Relaxed point defects in Fe3Si (Pm-3n)

Each is one defect in a periodic cell, named by the atoms that it adds and removes. Nearby atoms may have rearranged, and its site needn't be the most stable one. Unless it was free, the lattice is the bulk crystal's, which may come from another functional.

One interstitial H atom (Fe12HSi4, net moment 30.7 μB), relaxed in r2SCAN with the lattice free:
17
Lattice="4.5488 4.5631 0 4.5488 0 4.5488 4.5488 0 -4.5488" pbc="T T T"
Si 9.1 4.547 -4.526
Si 6.85 2.286 -2.276
Fe 7.963 4.558 -2.276
Fe 10.238 4.558 -2.276
Fe 4.552 2.205 -1.12
Fe 9.1 2.274 -1.138
Fe 2.277 1.135 -0.001
Fe 6.826 1.135 -0.001
Fe 6.826 3.416 -0.001
Fe 11.375 3.416 -0.001
Si 9.1 4.547 -0.025
Fe 9.1 2.205 1.117
Fe 4.552 2.274 1.136
Fe 3.396 0.064 2.273
Fe 5.707 0.064 2.273
Si 6.802 2.286 2.273
H 9.1 3.416 2.273
